Relaxed structures: Pm-3m BaZrO3(110) on F-43m TiCoSb(110)

1 cell of BaZrO3(110) on 1 of TiCoSb(110), with [001] along [1-10]; the film is strained by −1.6% and −1.6% in the plane and +1.1% along its normal. The learned potential PET-MAD placed the film on the substrate, for up to three pairs of terminations. DFT then relaxed up to 6 Å on each side of the interface, with the rest of the substrate held and the rest of the film rigid, and the same atoms of each slab alone.

The interface (7 Ba, 11 Co, 21 O, 11 Sb, 11 Ti and 7 Zr atoms), relaxed in r2SCAN+rVV10:
68
Lattice="4.1292 0 0 0 5.8395 0 0 0 56" pbc="T T F"
Sb 4.126 2.806 6.622
Ti 4.128 5.751 6.935
Co 2.061 4.296 6.968
Co 4.126 1.406 8.849
Ti 2.066 2.919 8.78
Sb 2.063 5.836 8.896
Sb 4.128 2.91 10.887
Co 2.063 4.369 10.938
Ti 0.001 5.83 10.927
Sb 2.065 0 12.963
Co 0 1.46 12.963
Ti 2.065 2.92 12.963
Ti 0 0 15.027
Sb 0 2.92 15.027
Co 2.065 4.38 15.027
Sb 2.065 0 17.092
Co 0 1.46 17.092
Ti 2.065 2.92 17.092
Ti 0 0 19.157
Sb 0 2.92 19.157
Co 2.065 4.38 19.157
Sb 2.065 0 21.221
Co 0 1.46 21.221
Ti 2.065 2.92 21.221
Sb 0 2.914 23.292
Co 2.065 4.381 23.27
Ti 0 5.834 23.28
Sb 2.065 0.037 25.302
Co 0 1.428 25.346
Ti 2.065 2.941 25.373
Co 2.065 4.232 27.161
Ti 0.001 5.57 27.335
Sb 0.001 2.727 27.553
O 0.002 5.598 29.202
Zr 0.002 1.42 30.408
Ba 2.066 4.372 30.365
O 2.066 1.553 30.497
O 0.002 3.058 31.744
O 0.002 0.132 31.982
Ba 2.067 1.476 33.375
Zr 0.002 4.394 33.363
O 2.067 4.385 33.372
O 0.002 0.017 34.861
O 0.002 2.937 34.861
Zr 0.002 1.477 36.36
O 2.067 1.477 36.36
Ba 2.067 4.397 36.36
O 0.002 0.017 37.86
O 0.002 2.937 37.86
Ba 2.067 1.477 39.36
Zr 0.002 4.397 39.36
O 2.067 4.397 39.36
O 0.002 0.017 40.86
O 0.002 2.937 40.86
Zr 0.002 1.477 42.359
O 2.067 1.477 42.359
Ba 2.067 4.397 42.359
O 0.002 0.017 43.859
O 0.002 2.937 43.859
Ba 2.068 1.474 45.323
Zr 0.002 4.362 45.372
O 2.067 4.418 45.373
O 0.005 0.182 46.705
O 0.001 3.033 46.956
Zr 0.003 1.256 48.358
Ba 2.065 4.339 48.386
O 2.068 1.666 48.538
O 0.002 5.491 49.417

The strained slab of Pm-3m BaZrO3(110) alone (7 Ba, 21 O and 7 Zr atoms), relaxed in r2SCAN+rVV10:
35
Lattice="4.1292 0 0 0 5.8395 0 0 0 33.6" pbc="T T F"
O 0.004 5.539 6.749
O 2.069 1.704 7.631
Zr 0.004 1.299 7.81
Ba 2.069 4.376 7.76
O 0.004 3.065 9.203
O 0.004 0.216 9.462
Ba 2.069 1.506 10.838
Zr 0.004 4.396 10.787
O 2.068 4.447 10.794
O 0.004 0.048 12.302
O 0.004 2.968 12.302
Zr 0.004 1.508 13.802
O 2.068 1.508 13.802
Ba 2.068 4.428 13.802
O 0.004 0.048 15.302
O 0.004 2.968 15.302
Ba 2.068 1.508 16.802
Zr 0.004 4.428 16.802
O 2.068 4.428 16.802
O 0.004 0.048 18.301
O 0.004 2.968 18.301
Zr 0.004 1.508 19.801
O 2.068 1.508 19.801
Ba 2.068 4.428 19.801
O 0.004 0.048 21.301
O 0.004 2.968 21.301
Ba 2.069 1.505 22.765
Zr 0.003 4.392 22.814
O 2.069 4.449 22.815
O 0.007 0.213 24.147
O 0.002 3.064 24.398
Zr 0.004 1.287 25.8
Ba 2.067 4.37 25.828
O 2.07 1.697 25.98
O 0.004 5.521 26.858
